Relaxed crystal structures

OsZn2H6 (R-3), relaxed in r2SCAN:
{"group": "R-3", "cell": {"a": 4.564, "c": 14.201}, "sites": [["Os", "3a", 0, 0, 0], ["Zn", "6c", 0, 0, 0.3011], ["H", "18f", 0.2638, -0.007, -0.0839]]}

OsZn2H6 (P21/c), relaxed in r2SCAN:
{"group": "P2_1/n", "cell": {"a": 4.367, "b": 5.34, "c": 6.712, "beta": 92.99}, "sites": [["Os", "2a", 0, 0, 0], ["Zn", "4e", 0.5101, 0.8103, 0.1797], ["H", "4e", 0.1647, -0.0091, 0.237], ["H", "4e", 0.7467, 0.2165, 0.0777], ["H", "4e", 0.1716, 0.2785, 0.9494]]}

ZnP2H4 (I-42d), relaxed in r2SCAN:
{"group": "I-42d", "cell": {"a": 6.436, "c": 11.07}, "sites": [["Zn", "4a", 0, 0, 0], ["P", "8d", 0.1635, 0.25, 0.125], ["H", "16e", 0.3104, 0.3555, 0.0524]]}

ZnHTe (P3m1), relaxed in r2SCAN:
{"group": "P3m1", "cell": {"a": 4.407, "c": 7.124}, "sites": [["Zn", "1b", "1/3", "2/3", 0], ["Zn", "1c", "2/3", "1/3", 0.5012], ["Te", "1b", "1/3", "2/3", 0.3818], ["Te", "1c", "2/3", "1/3", 0.8746], ["H", "1a", 0, 0, 0.0992], ["H", "1a", 0, 0, 0.2037]]}

Zn3H4Te3 (R-3c), relaxed in r2SCAN:
{"group": "R-3c", "cell": {"a": 10.494, "c": 13.648}, "sites": [["Zn", "18e", 0.2499, 0, 0.25], ["Te", "18e", 0.7405, 0, 0.25], ["H", "12c", 0, 0, 0.0668], ["H", "12c", 0, 0, 0.1213]]}

ZnP2H2 (C2), relaxed in r2SCAN:
{"group": "C2", "cell": {"a": 11.831, "b": 5.9, "c": 9.184, "beta": 104.07}, "sites": [["Zn", "4c", 0.7843, 0.5, 0.8556], ["Zn", "4c", 0.8512, -0.039, 0.5844], ["P", "2a", 0, -0.0014, 0], ["P", "4c", 0.9117, 0.2011, 0.8058], ["P", "4c", 0.1417, 0.7885, 0.9552], ["P", "4c", 0.7225, 0.6874, 0.6276], ["P", "2b", 0, 0.778, 0.5], ["H", "4c", 1.0144, 0.3196, 0.7996], ["H", "4c", 0.07, 0.6931, 0.8237], ["H", "4c", 0.623, 0.8016, 0.6499], ["H", "4c", 0.0658, 0.6163, 0.599]]}

ZnP2H2 (P1), relaxed in r2SCAN:
{"group": "P1", "cell": {"a": 6.682, "b": 5.587, "c": 9.033, "alpha": 89.84, "beta": 99.33, "gamma": 65.09}, "sites": [["Zn", "1a", 0.571, 0.714, 0.857], ["Zn", "1a", 0.1505, 0.4122, 0.7294], ["Zn", "1a", 0.2736, 0.8443, 0.4365], ["Zn", "1a", 0.4355, 0.282, 0.133], ["P", "1a", 0.0256, -0.0268, -0.0068], ["P", "1a", 0.8778, 0.3078, 0.819], ["P", "1a", 0.4043, 0.0191, 0.646], ["P", "1a", 0.0224, 0.6869, 0.5035], ["P", "1a", 0.5439, 0.4739, 0.3432], ["P", "1a", 0.1771, 0.1068, 0.1922], ["P", "1a", 0.7331, 0.92, 0.0446], ["P", "1a", 0.2854, 0.6147, 0.9309], ["H", "1a", 0.8024, 0.1664, 0.7116], ["H", "1a", 0.5708, 0.0824, 0.6025], ["H", "1a", 0.795, 0.8692, 0.4682], ["H", "1a", 1.011, 0.509, 0.3961], ["H", "1a", 0.7275, 0.2981, 0.4496], ["H", "1a", 0.6645, 0.586, 0.2764], ["H", "1a", -0.0219, 0.3399, 0.1906], ["H", "1a", 0.8582, 0.7451, 0.1734]]}
